Relaxed structures from a DFT study of these cases:
- bis(tert-butylimido)bis(dimethylamido)molybdenum adsorbed on bare Cu(111)
- the reaction Mo(NtBu)2(NMe2)2 → Mo(NtBu)2(NMe2)* + NMe2* (Mo(NtBu)2(NMe2)2 = bis(tert-butylimido)bis(dimethylamido)molybdenum) on bare Cu(111)
- the reaction Mo(NtBu)2(NMe2)2 → C12H29MoN4* + H* (by C-H scission; Mo(NtBu)2(NMe2)2 = bis(tert-butylimido)bis(dimethylamido)molybdenum) on bare Cu(111)
- the reaction Mo(NtBu)2(NMe2)2 → Mo(NtBu)(NMe2)2* + NtBu* (Mo(NtBu)2(NMe2)2 = bis(tert-butylimido)bis(dimethylamido)molybdenum) on bare Cu(111)

They can include metastable forms and reference structures, such as a clean host or a free molecule. Learned potentials proposed many of the starting structures, and made any amorphous part.

A slab (C12Cu108H30MoN4), relaxed in r2SCAN+rVV10 with the first 54 atoms held:
155
Lattice="13.0813 0 0 -6.5407 11.3288 0 0 0 30" pbc="T T F"
Cu 2.907 0 6
Cu 7.267 0 6
Cu 11.628 0 6
Cu 0.727 1.259 6
Cu 5.087 1.259 6
Cu 9.448 1.259 6
Cu -1.454 2.518 6
Cu 2.907 2.518 6
Cu 7.267 2.518 6
Cu 0.727 3.776 6
Cu 5.087 3.776 6
Cu 9.448 3.776 6
Cu -1.454 5.035 6
Cu 2.907 5.035 6
Cu 7.267 5.035 6
Cu -3.634 6.294 6
Cu 0.727 6.294 6
Cu 5.087 6.294 6
Cu -1.454 7.552 6
Cu 2.907 7.552 6
Cu 7.267 7.552 6
Cu -3.634 8.811 6
Cu 0.727 8.811 6
Cu 5.087 8.811 6
Cu -5.814 10.07 6
Cu -1.454 10.07 6
Cu 2.907 10.07 6
Cu 1.454 0 8.056
Cu 5.814 0 8.056
Cu 10.174 0 8.056
Cu -0.727 1.259 8.056
Cu 3.634 1.259 8.056
Cu 7.994 1.259 8.056
Cu 1.454 2.518 8.056
Cu 5.814 2.518 8.056
Cu 10.174 2.518 8.056
Cu -0.727 3.776 8.056
Cu 3.634 3.776 8.056
Cu 7.994 3.776 8.056
Cu -2.907 5.035 8.056
Cu 1.454 5.035 8.056
Cu 5.814 5.035 8.056
Cu -0.727 6.294 8.056
Cu 3.634 6.294 8.056
Cu 7.994 6.294 8.056
Cu -2.907 7.552 8.056
Cu 1.454 7.552 8.056
Cu 5.814 7.552 8.056
Cu -5.087 8.811 8.056
Cu -0.727 8.811 8.056
Cu 3.634 8.811 8.056
Cu -2.907 10.07 8.056
Cu 1.454 10.07 8.056
Cu 5.814 10.07 8.056
Cu -0.001 0.001 10.086
Cu 4.355 0.002 10.085
Cu 2.178 1.26 10.096
Cu 6.535 1.255 10.093
Cu 10.897 1.26 10.09
Cu 0.001 2.519 10.091
Cu 4.356 2.517 10.096
Cu 8.713 2.508 10.092
Cu 2.183 3.777 10.097
Cu 6.535 3.774 10.089
Cu 10.898 3.777 10.086
Cu 0.004 5.036 10.09
Cu 4.363 5.035 10.093
Cu 8.721 5.033 10.086
Cu -2.172 6.313 10.13
Cu 2.179 6.295 10.093
Cu 6.557 6.317 10.143
Cu 4.361 7.549 10.089
Cu 8.702 7.549 10.133
Cu -0.033 7.551 10.144
Cu -2.176 8.791 10.126
Cu 2.181 8.806 10.089
Cu 6.556 8.793 10.134
Cu -4.351 10.062 10.094
Cu -0.001 10.066 10.089
Cu 4.362 10.069 10.087
Cu 2.18 11.322 10.092
Cu 2.911 0.006 12.131
Cu 7.275 0.006 12.125
Cu 11.622 0.002 12.118
Cu 9.447 1.247 12.13
Cu 0.728 1.272 12.135
Cu 5.086 1.271 12.136
Cu 2.907 2.517 12.14
Cu 7.263 2.505 12.131
Cu 11.633 2.503 12.121
Cu 0.735 3.772 12.132
Cu 5.081 3.774 12.132
Cu 9.447 3.75 12.105
Cu -1.437 5.002 12.1
Cu 2.908 5.032 12.138
Cu 7.26 4.997 12.111
Cu 9.444 6.245 12.118
Cu 0.736 6.284 12.12
Cu 5.073 6.291 12.118
Cu 2.903 7.551 12.134
Cu -3.634 8.813 12.147
Cu 0.742 8.82 12.109
Cu 5.068 8.812 12.103
Cu -5.807 10.116 12.093
Cu -1.45 10.113 12.091
Cu 2.907 10.068 12.138
Cu -1.491 7.557 12.363
Cu 7.304 7.558 12.359
H 10.324 3.16 14.404
N -1.585 7.735 14.405
N 7.346 7.747 14.397
H -5.47 9.855 14.445
H -0.145 9.288 14.537
H 5.919 9.314 14.515
H -1.832 9.844 14.464
H -0.89 5.757 14.678
H 6.628 5.777 14.666
H 7.809 3.542 14.782
H 0.356 7.009 14.827
H 5.396 7.045 14.809
Mo -3.664 7.351 14.831
C 6.943 9.085 14.846
C -1.171 9.066 14.863
C 6.439 6.783 15.039
N 9.422 5.617 15.073
C -0.69 6.76 15.052
C 10.517 3.472 15.436
H -1.573 3.925 15.476
C 8.067 3.743 15.826
C 9.431 4.436 15.921
H 6.972 9.147 15.941
H -1.204 9.121 15.959
H 10.518 2.577 16.063
H -0.819 6.771 16.145
H 6.563 6.791 16.132
H 7.282 4.354 16.271
H 8.108 2.788 16.355
N -3.666 8.164 16.378
H -2.734 10.624 16.949
H -4.5 10.657 16.902
C 9.715 4.841 17.367
H -2.378 5.295 17.448
C -3.637 10.323 17.48
H 8.972 5.559 17.714
C -3.672 8.801 17.673
H 7.243 8.745 17.924
H 9.682 3.96 18.011
H -1.521 8.612 17.965
C 8.14 8.404 18.441
C -2.446 8.347 18.477
H -3.653 10.825 18.45
H -2.464 7.268 18.63
H 8.08 7.322 18.56
H -4.924 8.86 19.432
H -2.45 8.836 19.454

A slab (C12Cu108H30MoN4), relaxed in r2SCAN+rVV10 with the first 54 atoms held:
155
Lattice="13.0813 0 0 -6.5407 11.3288 0 0 0 30" pbc="T T F"
Cu 2.907 0 6
Cu 7.267 0 6
Cu 11.628 0 6
Cu 0.727 1.259 6
Cu 5.087 1.259 6
Cu 9.448 1.259 6
Cu -1.454 2.518 6
Cu 2.907 2.518 6
Cu 7.267 2.518 6
Cu 0.727 3.776 6
Cu 5.087 3.776 6
Cu 9.448 3.776 6
Cu -1.454 5.035 6
Cu 2.907 5.035 6
Cu 7.267 5.035 6
Cu -3.634 6.294 6
Cu 0.727 6.294 6
Cu 5.087 6.294 6
Cu -1.454 7.552 6
Cu 2.907 7.552 6
Cu 7.267 7.552 6
Cu -3.634 8.811 6
Cu 0.727 8.811 6
Cu 5.087 8.811 6
Cu -5.814 10.07 6
Cu -1.454 10.07 6
Cu 2.907 10.07 6
Cu 1.454 0 8.056
Cu 5.814 0 8.056
Cu 10.174 0 8.056
Cu -0.727 1.259 8.056
Cu 3.634 1.259 8.056
Cu 7.994 1.259 8.056
Cu 1.454 2.518 8.056
Cu 5.814 2.518 8.056
Cu 10.174 2.518 8.056
Cu -0.727 3.776 8.056
Cu 3.634 3.776 8.056
Cu 7.994 3.776 8.056
Cu -2.907 5.035 8.056
Cu 1.454 5.035 8.056
Cu 5.814 5.035 8.056
Cu -0.727 6.294 8.056
Cu 3.634 6.294 8.056
Cu 7.994 6.294 8.056
Cu -2.907 7.552 8.056
Cu 1.454 7.552 8.056
Cu 5.814 7.552 8.056
Cu -5.087 8.811 8.056
Cu -0.727 8.811 8.056
Cu 3.634 8.811 8.056
Cu -2.907 10.07 8.056
Cu 1.454 10.07 8.056
Cu 5.814 10.07 8.056
Cu 8.722 0 10.083
Cu 13.079 -0.001 10.088
Cu 6.539 1.247 10.077
Cu 2.18 1.261 10.087
Cu 10.917 1.29 10.134
Cu -0.036 2.519 10.132
Cu 4.363 2.515 10.088
Cu 8.739 2.538 10.122
Cu 2.176 3.775 10.083
Cu 6.54 3.776 10.078
Cu -0.03 5.03 10.121
Cu 4.365 5.035 10.088
Cu 8.738 5.008 10.124
Cu -2.168 6.264 10.126
Cu 2.188 6.289 10.079
Cu 6.54 6.301 10.079
Cu 8.724 7.544 10.087
Cu -0.002 7.551 10.079
Cu 4.359 7.553 10.089
Cu -2.19 8.813 10.08
Cu 2.179 8.807 10.09
Cu 6.537 8.81 10.087
Cu -4.363 10.07 10.088
Cu -0.005 10.063 10.088
Cu 4.355 10.069 10.087
Cu -2.181 11.327 10.086
Cu -2.18 3.775 10.372
Cu 0.745 1.236 12.097
Cu 9.446 1.222 12.087
Cu 5.077 1.253 12.128
Cu 2.916 2.513 12.12
Cu 7.222 2.5 12.068
Cu 0.753 3.761 12.087
Cu 5.069 3.772 12.124
Cu 2.916 5.034 12.115
Cu 7.215 5.053 12.072
Cu 0.759 6.322 12.072
Cu 5.072 6.299 12.129
Cu 9.436 6.309 12.108
Cu -1.447 7.605 12.075
Cu 2.912 7.556 12.131
Cu 7.262 7.553 12.126
Cu -3.638 8.813 12.125
Cu 0.735 8.822 12.126
Cu 5.087 8.798 12.125
Cu 7.273 10.048 12.112
Cu -1.454 10.081 12.13
Cu 2.903 10.057 12.125
Cu -3.623 11.317 12.116
Cu 0.719 11.317 12.113
Cu 5.09 11.296 12.104
Cu 9.376 3.769 12.401
Cu -1.417 5.095 12.407
Cu 11.659 2.459 12.495
H 0.757 0.668 14.12
N 8.829 3.571 14.405
N -0.99 5.472 14.422
H 4.953 11.05 14.37
H 8.954 1.458 14.505
H 0.79 4.327 14.532
H 6.941 4.525 14.455
H -0.906 7.587 14.472
H 7.309 2.114 14.606
H 1.024 6.083 14.627
N -1.357 2.392 14.696
H 8.32 5.612 14.675
H -2.524 6.91 14.707
C 8.354 2.275 14.91
Mo 10.806 3.929 14.884
C 7.938 4.616 14.914
C 0.371 5.253 14.932
C -1.466 6.759 14.935
C 0.707 1.122 15.12
H 1.276 2.053 15.105
C 11.538 0.057 15.413
C -0.742 1.351 15.541
H 10.514 0.192 15.768
H 1.192 0.422 15.804
H 8.404 2.247 16.008
H 7.829 4.522 16.001
H 0.366 5.201 16.03
H -1.319 6.804 16.022
H 5.47 10.591 15.995
N 10.557 4.314 16.577
C -0.736 1.79 17.005
H -0.157 2.706 17.128
H 8.66 6.104 17.28
H 11.333 1.969 17.362
H -2.854 6.889 17.501
H -0.282 1.004 17.612
C 10.246 4.75 17.919
C -3.522 6.124 17.895
H 8.356 3.681 18.042
H -0.838 5.538 18.247
H 9.75 2.735 18.583
C 9.306 3.73 18.576
C -1.537 4.853 18.731
H -1.059 3.88 18.829
H 9.276 6.408 18.911
H 9.105 4.025 19.608
H -1.757 5.234 19.73

A slab (C12Cu108H30MoN4), relaxed in r2SCAN+rVV10 with the first 54 atoms held:
155
Lattice="13.0813 0 0 -6.5407 11.3288 0 0 0 30" pbc="T T F"
Cu 2.907 0 6
Cu 7.267 0 6
Cu 11.628 0 6
Cu 0.727 1.259 6
Cu 5.087 1.259 6
Cu 9.448 1.259 6
Cu -1.454 2.518 6
Cu 2.907 2.518 6
Cu 7.267 2.518 6
Cu 0.727 3.776 6
Cu 5.087 3.776 6
Cu 9.448 3.776 6
Cu -1.454 5.035 6
Cu 2.907 5.035 6
Cu 7.267 5.035 6
Cu -3.634 6.294 6
Cu 0.727 6.294 6
Cu 5.087 6.294 6
Cu -1.454 7.552 6
Cu 2.907 7.552 6
Cu 7.267 7.552 6
Cu -3.634 8.811 6
Cu 0.727 8.811 6
Cu 5.087 8.811 6
Cu -5.814 10.07 6
Cu -1.454 10.07 6
Cu 2.907 10.07 6
Cu 1.454 0 8.056
Cu 5.814 0 8.056
Cu 10.174 0 8.056
Cu -0.727 1.259 8.056
Cu 3.634 1.259 8.056
Cu 7.994 1.259 8.056
Cu 1.454 2.518 8.056
Cu 5.814 2.518 8.056
Cu 10.174 2.518 8.056
Cu -0.727 3.776 8.056
Cu 3.634 3.776 8.056
Cu 7.994 3.776 8.056
Cu -2.907 5.035 8.056
Cu 1.454 5.035 8.056
Cu 5.814 5.035 8.056
Cu -0.727 6.294 8.056
Cu 3.634 6.294 8.056
Cu 7.994 6.294 8.056
Cu -2.907 7.552 8.056
Cu 1.454 7.552 8.056
Cu 5.814 7.552 8.056
Cu -5.087 8.811 8.056
Cu -0.727 8.811 8.056
Cu 3.634 8.811 8.056
Cu -2.907 10.07 8.056
Cu 1.454 10.07 8.056
Cu 5.814 10.07 8.056
Cu 13.077 0.003 10.088
Cu 2.177 1.263 10.084
Cu 6.535 1.256 10.091
Cu 10.893 1.25 10.08
Cu -0.001 2.524 10.082
Cu 4.359 2.519 10.092
Cu 8.717 2.506 10.08
Cu -2.166 3.799 10.118
Cu 2.174 3.778 10.082
Cu 6.544 3.772 10.09
Cu 4.368 5.035 10.079
Cu 8.728 5.037 10.081
Cu 2.151 6.291 10.117
Cu 6.546 6.292 10.083
Cu 4.369 7.549 10.079
Cu -4.356 7.555 10.083
Cu -2.161 8.779 10.14
Cu 2.172 8.805 10.081
Cu 6.543 8.812 10.089
Cu -4.359 10.072 10.086
Cu -0.004 10.067 10.082
Cu 4.36 10.063 10.09
Cu -2.183 11.327 10.087
Cu 2.174 11.322 10.085
Cu -0.016 5.059 10.215
Cu -2.153 6.293 10.204
Cu -0.015 7.527 10.203
Cu 2.904 0.01 12.109
Cu 7.272 0.016 12.128
Cu 0.734 1.243 12.126
Cu 9.441 1.25 12.121
Cu 5.087 1.266 12.129
Cu 2.915 2.502 12.128
Cu 7.261 2.511 12.132
Cu 11.632 2.461 12.072
Cu 0.749 3.734 12.121
Cu 5.099 3.766 12.13
Cu 9.41 3.754 12.069
Cu 2.949 5.001 12.072
Cu 7.247 5.031 12.117
Cu 5.094 6.292 12.119
Cu 9.395 6.305 12.096
Cu 2.94 7.571 12.068
Cu 7.246 7.554 12.121
Cu -3.659 8.818 12.099
Cu 5.091 8.812 12.131
Cu 0.737 8.862 12.096
Cu -1.446 10.097 12.104
Cu 2.917 10.084 12.117
Cu 7.252 10.075 12.117
Cu 5.086 11.313 12.13
Cu -1.483 4.974 12.378
Cu 0.786 6.289 12.374
Cu -1.479 7.592 12.454
H -3.617 9.433 14.095
N -1.93 4.59 14.404
H 3.229 5.549 14.439
N 1.336 6.494 14.39
H -1.247 10.314 14.403
H 11.044 2.477 14.457
H 9.38 5.749 14.52
H 1.202 8.608 14.489
H 9.132 3.994 14.612
H 2.849 7.958 14.603
H -0.41 3.136 14.681
H 1.855 4.457 14.665
N -1.554 7.66 14.696
C -1.465 3.299 14.915
C 9.793 4.819 14.916
C 2.233 5.455 14.9
Mo -0.637 6.125 14.871
C 1.803 7.792 14.898
H -4.188 8.045 15.051
C -3.601 8.963 15.09
C -1.337 9.98 15.444
C -2.167 8.7 15.54
H -4.088 9.666 15.771
H -0.33 9.824 15.837
H -1.605 3.254 16.003
H 9.8 4.868 16.015
H 2.345 5.553 15.986
H 1.744 7.821 15.996
H -1.817 10.783 16.009
N -0.386 5.73 16.561
C -2.215 8.243 16.998
H -2.819 7.34 17.096
H 1.562 3.99 17.299
H 0.006 3.162 17.427
H -1.215 8.033 17.372
H -2.662 9.031 17.606
C 0.637 3.931 17.871
C -0.084 5.287 17.902
H 1.77 6.413 18.05
H -2.054 4.426 18.206
C 0.822 6.322 18.582
H 0.346 7.303 18.61
C -1.391 5.143 18.693
H -1.908 6.098 18.77
H 0.883 3.626 18.891
H 1.032 6.012 19.608
H -1.174 4.783 19.701

A slab (C12Cu108H30MoN4), relaxed in r2SCAN+rVV10 with the first 54 atoms held:
155
Lattice="13.0813 0 0 -6.5407 11.3288 0 0 0 30" pbc="T T F"
Cu 2.907 0 6
Cu 7.267 0 6
Cu 11.628 0 6
Cu 0.727 1.259 6
Cu 5.087 1.259 6
Cu 9.448 1.259 6
Cu -1.454 2.518 6
Cu 2.907 2.518 6
Cu 7.267 2.518 6
Cu 0.727 3.776 6
Cu 5.087 3.776 6
Cu 9.448 3.776 6
Cu -1.454 5.035 6
Cu 2.907 5.035 6
Cu 7.267 5.035 6
Cu -3.634 6.294 6
Cu 0.727 6.294 6
Cu 5.087 6.294 6
Cu -1.454 7.552 6
Cu 2.907 7.552 6
Cu 7.267 7.552 6
Cu -3.634 8.811 6
Cu 0.727 8.811 6
Cu 5.087 8.811 6
Cu -5.814 10.07 6
Cu -1.454 10.07 6
Cu 2.907 10.07 6
Cu 1.454 0 8.056
Cu 5.814 0 8.056
Cu 10.174 0 8.056
Cu -0.727 1.259 8.056
Cu 3.634 1.259 8.056
Cu 7.994 1.259 8.056
Cu 1.454 2.518 8.056
Cu 5.814 2.518 8.056
Cu 10.174 2.518 8.056
Cu -0.727 3.776 8.056
Cu 3.634 3.776 8.056
Cu 7.994 3.776 8.056
Cu -2.907 5.035 8.056
Cu 1.454 5.035 8.056
Cu 5.814 5.035 8.056
Cu -0.727 6.294 8.056
Cu 3.634 6.294 8.056
Cu 7.994 6.294 8.056
Cu -2.907 7.552 8.056
Cu 1.454 7.552 8.056
Cu 5.814 7.552 8.056
Cu -5.087 8.811 8.056
Cu -0.727 8.811 8.056
Cu 3.634 8.811 8.056
Cu -2.907 10.07 8.056
Cu 1.454 10.07 8.056
Cu 5.814 10.07 8.056
Cu 4.361 0.003 10.095
Cu 10.906 1.234 10.136
Cu 2.176 1.256 10.092
Cu 6.538 1.261 10.096
Cu -0.001 2.514 10.09
Cu 4.356 2.514 10.097
Cu 8.718 2.517 10.087
Cu 2.177 3.777 10.093
Cu 6.537 3.775 10.093
Cu 10.898 3.772 10.088
Cu 0.001 5.03 10.089
Cu 4.355 5.031 10.091
Cu 8.719 5.036 10.09
Cu -2.177 6.288 10.092
Cu 2.196 6.32 10.144
Cu 6.539 6.294 10.086
Cu 0.002 7.55 10.088
Cu -4.352 7.551 10.09
Cu 4.338 7.553 10.131
Cu -2.176 8.812 10.09
Cu 2.193 8.796 10.124
Cu 6.541 8.808 10.085
Cu -4.359 10.073 10.087
Cu -0.001 10.075 10.084
Cu 4.371 10.083 10.134
Cu 2.181 11.316 10.094
Cu 6.51 11.325 10.142
Cu 2.908 0.004 12.13
Cu 7.256 -0.001 12.131
Cu 0.732 1.268 12.119
Cu 5.084 1.256 12.139
Cu 9.401 1.274 12.096
Cu -1.449 2.532 12.106
Cu 2.905 2.513 12.139
Cu 7.252 2.521 12.136
Cu 0.726 3.776 12.135
Cu 5.084 3.764 12.133
Cu 9.444 3.779 12.12
Cu -1.456 5.031 12.138
Cu 2.907 5.019 12.12
Cu 7.274 5.023 12.128
Cu -3.628 6.284 12.13
Cu 0.708 6.282 12.107
Cu 5.107 6.26 12.105
Cu -1.466 7.546 12.121
Cu 7.286 7.534 12.104
Cu -3.623 8.807 12.121
Cu 0.684 8.828 12.087
Cu 5.128 8.787 12.118
Cu -5.782 10.058 12.105
Cu -1.468 10.076 12.133
Cu 2.902 10.073 12.146
Cu 2.918 7.586 12.356
Cu 5.06 11.297 12.369
N 11.426 0.017 14.41
N 2.8 7.755 14.395
H 1.103 9.033 14.444
H 9.476 0.857 14.472
H 10.8 2.041 14.536
H 0.732 7.296 14.519
H 8.278 8.265 14.45
H 6.805 6.132 14.655
H 4.151 6.152 14.661
H -6.134 10.963 14.666
H -0.058 1.338 14.824
H 2.44 5.717 14.827
C 1.44 8.071 14.847
Mo 4.179 9.356 14.831
C 10.481 1.042 14.868
C 12.72 0.306 15.049
C 3.189 6.492 15.043
N 5.683 8.491 15.067
C 8.077 8.462 15.508
C 6.707 6.383 15.716
H -4.944 9.537 15.676
C 6.709 7.903 15.913
H 1.403 8.13 15.941
H 10.42 1.045 15.963
H 12.656 0.195 16.142
H 5.79 5.936 16.098
H 3.257 6.612 16.135
H -4.224 7.974 16.097
H 7.555 5.948 16.248
N 3.469 9.755 16.378
H 8.34 0.461 16.929
H 0.89 10.275 16.89
C 6.43 8.242 17.377
H 6.461 9.321 17.529
C 1.607 10.86 17.466
H 5.446 7.875 17.671
C 2.909 10.072 17.669
H 1.886 8.163 17.923
H 10.688 0.514 17.958
H 7.184 7.776 18.014
C 2.618 8.778 18.443
H 1.162 11.103 18.434
C 3.91 10.912 18.474
H 3.528 8.195 18.58
H 4.834 10.359 18.637
H 2.217 9.028 19.428
H 3.478 11.16 19.446

A slab (C12Cu108H30MoN4), relaxed in r2SCAN+rVV10 with the first 54 atoms held:
155
Lattice="13.0813 0 0 -6.5407 11.3288 0 0 0 30" pbc="T T F"
Cu 2.907 0 6
Cu 7.267 0 6
Cu 11.628 0 6
Cu 0.727 1.259 6
Cu 5.087 1.259 6
Cu 9.448 1.259 6
Cu -1.454 2.518 6
Cu 2.907 2.518 6
Cu 7.267 2.518 6
Cu 0.727 3.776 6
Cu 5.087 3.776 6
Cu 9.448 3.776 6
Cu -1.454 5.035 6
Cu 2.907 5.035 6
Cu 7.267 5.035 6
Cu -3.634 6.294 6
Cu 0.727 6.294 6
Cu 5.087 6.294 6
Cu -1.454 7.552 6
Cu 2.907 7.552 6
Cu 7.267 7.552 6
Cu -3.634 8.811 6
Cu 0.727 8.811 6
Cu 5.087 8.811 6
Cu -5.814 10.07 6
Cu -1.454 10.07 6
Cu 2.907 10.07 6
Cu 1.454 0 8.056
Cu 5.814 0 8.056
Cu 10.174 0 8.056
Cu -0.727 1.259 8.056
Cu 3.634 1.259 8.056
Cu 7.994 1.259 8.056
Cu 1.454 2.518 8.056
Cu 5.814 2.518 8.056
Cu 10.174 2.518 8.056
Cu -0.727 3.776 8.056
Cu 3.634 3.776 8.056
Cu 7.994 3.776 8.056
Cu -2.907 5.035 8.056
Cu 1.454 5.035 8.056
Cu 5.814 5.035 8.056
Cu -0.727 6.294 8.056
Cu 3.634 6.294 8.056
Cu 7.994 6.294 8.056
Cu -2.907 7.552 8.056
Cu 1.454 7.552 8.056
Cu 5.814 7.552 8.056
Cu -5.087 8.811 8.056
Cu -0.727 8.811 8.056
Cu 3.634 8.811 8.056
Cu -2.907 10.07 8.056
Cu 1.454 10.07 8.056
Cu 5.814 10.07 8.056
Cu -0.003 0.006 10.094
Cu 2.181 1.258 10.092
Cu 6.538 1.256 10.092
Cu 10.897 1.266 10.095
Cu -0.003 2.517 10.091
Cu 4.357 2.506 10.094
Cu 8.722 2.515 10.093
Cu -2.168 3.807 10.148
Cu 2.179 3.777 10.091
Cu 6.537 3.767 10.094
Cu -0.024 5.04 10.137
Cu 4.365 5.026 10.092
Cu 8.723 5.038 10.105
Cu -2.179 6.28 10.116
Cu 2.187 6.289 10.089
Cu 6.538 6.288 10.088
Cu -4.359 7.55 10.088
Cu 0.005 7.552 10.072
Cu 4.362 7.553 10.093
Cu -2.181 8.82 10.113
Cu 2.187 8.813 10.089
Cu 6.537 8.815 10.089
Cu -4.361 10.065 10.103
Cu -0.025 10.061 10.137
Cu 4.364 10.076 10.093
Cu -2.169 11.295 10.147
Cu 2.178 11.325 10.092
Cu 2.881 0.003 12.122
Cu 7.276 0.012 12.109
Cu 11.623 0.006 12.14
Cu 0.719 1.259 12.138
Cu 5.087 1.254 12.127
Cu 9.448 1.261 12.135
Cu -1.454 2.517 12.127
Cu 2.908 2.511 12.135
Cu 7.26 2.512 12.139
Cu 0.737 3.759 12.108
Cu 5.083 3.766 12.138
Cu 9.423 3.77 12.123
Cu 2.915 5.026 12.123
Cu 7.254 5.024 12.118
Cu 0.77 6.317 12.106
Cu 5.076 6.283 12.123
Cu 9.414 6.315 12.14
Cu -1.418 7.55 12.08
Cu 2.932 7.551 12.141
Cu 7.229 7.554 12.103
Cu -3.674 8.788 12.133
Cu 0.77 8.786 12.106
Cu 5.079 8.819 12.131
Cu 2.915 10.075 12.126
Cu 7.251 10.074 12.126
Cu -1.47 5.093 12.349
Cu -1.475 10.005 12.339
H 6.981 6.552 14.349
N -1.404 5.434 14.388
N -1.437 9.614 14.372
H 0.685 5.817 14.485
H 0.66 9.277 14.479
H 0.239 4.099 14.558
H -3.398 10.362 14.642
H 0.175 10.984 14.562
H 9.734 4.65 14.675
H 7.345 9.065 14.706
Mo -1.884 7.518 14.774
H 4.432 0.224 14.893
H 11.046 3.479 14.896
C -0.057 5.111 14.875
C -0.099 9.964 14.87
N -3.628 7.485 14.971
C -2.397 10.505 15.05
C -2.339 4.52 15.069
H 7.811 5.378 15.382
C 7.33 6.358 15.369
C 7.572 8.816 15.747
C 8.282 7.461 15.835
H -0.024 5.152 15.97
H 6.454 6.326 16.021
H -0.072 9.916 15.965
H -2.42 10.31 16.132
H -2.349 4.701 16.153
H -4.895 9.61 16.172
N -1.114 7.536 16.346
H 6.63 8.771 16.298
H 1.375 6.66 16.936
H 1.373 8.426 16.91
C 8.707 7.186 17.278
H 9.178 6.205 17.354
C 1.046 7.551 17.471
C -0.48 7.552 17.644
H -3.666 7.941 17.616
H -0.614 5.395 17.937
H 7.831 7.205 17.93
H -0.59 9.716 17.91
C -0.911 6.313 18.443
H 1.53 7.565 18.45
C -0.909 8.807 18.419
H -1.991 8.839 18.54
H -1.991 6.301 18.582
H -0.434 6.332 19.425
H -0.452 8.792 19.411

A slab (C12Cu108H30MoN4), relaxed in r2SCAN+rVV10 with the first 54 atoms held:
155
Lattice="13.0813 0 0 -6.5407 11.3288 0 0 0 30" pbc="T T F"
Cu 2.907 0 6
Cu 7.267 0 6
Cu 11.628 0 6
Cu 0.727 1.259 6
Cu 5.087 1.259 6
Cu 9.448 1.259 6
Cu -1.454 2.518 6
Cu 2.907 2.518 6
Cu 7.267 2.518 6
Cu 0.727 3.776 6
Cu 5.087 3.776 6
Cu 9.448 3.776 6
Cu -1.454 5.035 6
Cu 2.907 5.035 6
Cu 7.267 5.035 6
Cu -3.634 6.294 6
Cu 0.727 6.294 6
Cu 5.087 6.294 6
Cu -1.454 7.552 6
Cu 2.907 7.552 6
Cu 7.267 7.552 6
Cu -3.634 8.811 6
Cu 0.727 8.811 6
Cu 5.087 8.811 6
Cu -5.814 10.07 6
Cu -1.454 10.07 6
Cu 2.907 10.07 6
Cu 1.454 0 8.056
Cu 5.814 0 8.056
Cu 10.174 0 8.056
Cu -0.727 1.259 8.056
Cu 3.634 1.259 8.056
Cu 7.994 1.259 8.056
Cu 1.454 2.518 8.056
Cu 5.814 2.518 8.056
Cu 10.174 2.518 8.056
Cu -0.727 3.776 8.056
Cu 3.634 3.776 8.056
Cu 7.994 3.776 8.056
Cu -2.907 5.035 8.056
Cu 1.454 5.035 8.056
Cu 5.814 5.035 8.056
Cu -0.727 6.294 8.056
Cu 3.634 6.294 8.056
Cu 7.994 6.294 8.056
Cu -2.907 7.552 8.056
Cu 1.454 7.552 8.056
Cu 5.814 7.552 8.056
Cu -5.087 8.811 8.056
Cu -0.727 8.811 8.056
Cu 3.634 8.811 8.056
Cu -2.907 10.07 8.056
Cu 1.454 10.07 8.056
Cu 5.814 10.07 8.056
Cu 4.357 0 10.097
Cu 2.18 1.256 10.095
Cu 6.538 1.257 10.096
Cu 10.899 1.257 10.09
Cu 0.003 2.518 10.093
Cu 4.36 2.517 10.094
Cu 8.72 2.511 10.086
Cu -2.168 3.796 10.139
Cu 2.176 3.776 10.091
Cu 6.54 3.773 10.095
Cu 4.362 5.034 10.093
Cu 8.719 5.035 10.088
Cu -2.167 6.271 10.146
Cu 2.174 6.292 10.095
Cu 6.542 6.294 10.094
Cu 0 7.548 10.102
Cu -4.36 7.555 10.09
Cu 4.363 7.552 10.093
Cu -2.182 8.804 10.095
Cu 2.18 8.812 10.094
Cu 6.541 8.813 10.098
Cu -4.363 10.072 10.097
Cu -0.003 10.067 10.098
Cu 4.361 10.069 10.097
Cu 2.179 11.323 10.092
Cu 6.539 11.327 10.098
Cu -0.027 5.036 10.154
Cu 7.27 0.004 12.125
Cu 0.732 1.251 12.136
Cu 5.086 1.257 12.135
Cu 9.444 1.251 12.122
Cu 2.913 2.507 12.127
Cu 7.258 2.511 12.138
Cu 11.64 2.488 12.102
Cu 0.737 3.763 12.13
Cu 5.086 3.771 12.133
Cu 9.417 3.763 12.092
Cu 2.908 5.031 12.107
Cu 7.254 5.032 12.13
Cu 0.738 6.302 12.148
Cu 5.089 6.293 12.125
Cu 9.419 6.301 12.104
Cu -1.446 7.57 12.131
Cu 2.916 7.562 12.119
Cu 7.258 7.556 12.136
Cu -3.638 8.813 12.13
Cu 0.738 8.812 12.129
Cu 5.088 8.811 12.138
Cu -5.814 10.069 12.14
Cu -1.461 10.076 12.123
Cu 2.91 10.071 12.137
Cu -3.636 11.326 12.14
Cu 5.088 11.319 12.138
Cu -1.449 5.037 12.429
H 10.224 3.134 14.427
N -1.726 4.928 14.525
H 9.277 5.344 14.552
H 3.871 5.531 14.625
H 0.511 9.871 14.586
H -1.125 2.896 14.685
H 2.923 3.293 14.669
H -2.755 6.777 14.656
H -1.24 9.646 14.742
C -1.973 3.539 14.943
H 2.813 6.932 14.882
C -2.871 5.741 14.979
N 1.873 5.066 15.086
C 3.036 5.923 15.227
H 1.303 3.046 15.32
C -0.311 9.781 15.304
C 2.189 3.683 15.391
Mo 0.019 5.631 15.457
N 0.014 7.384 15.463
H -0.378 10.716 15.866
H 10.935 3.485 16.025
H -2.959 5.714 16.074
C -0.07 8.603 16.247
H 3.372 5.965 16.274
H 2.078 8.887 16.268
H 2.613 3.588 16.402
H -2.174 8.363 16.709
C 1.26 8.794 16.984
N -0.264 5.033 17.071
C -1.23 8.492 17.24
H 1.46 7.942 17.635
H 1.227 9.703 17.59
H -1.293 9.399 17.844
H -0.664 2.541 17.901
H -1.082 7.638 17.9
H 1.026 2.964 18.206
H 10.588 4.244 18.36
C -0.357 4.621 18.446
C 0 3.131 18.535
C -1.79 4.838 18.946
H 1.642 5.327 18.896
H -2.075 5.887 18.865
C 0.628 5.442 19.285
H 0.367 6.5 19.264
H -0.099 2.78 19.565
H -1.872 4.535 19.992
H 0.612 5.101 20.323
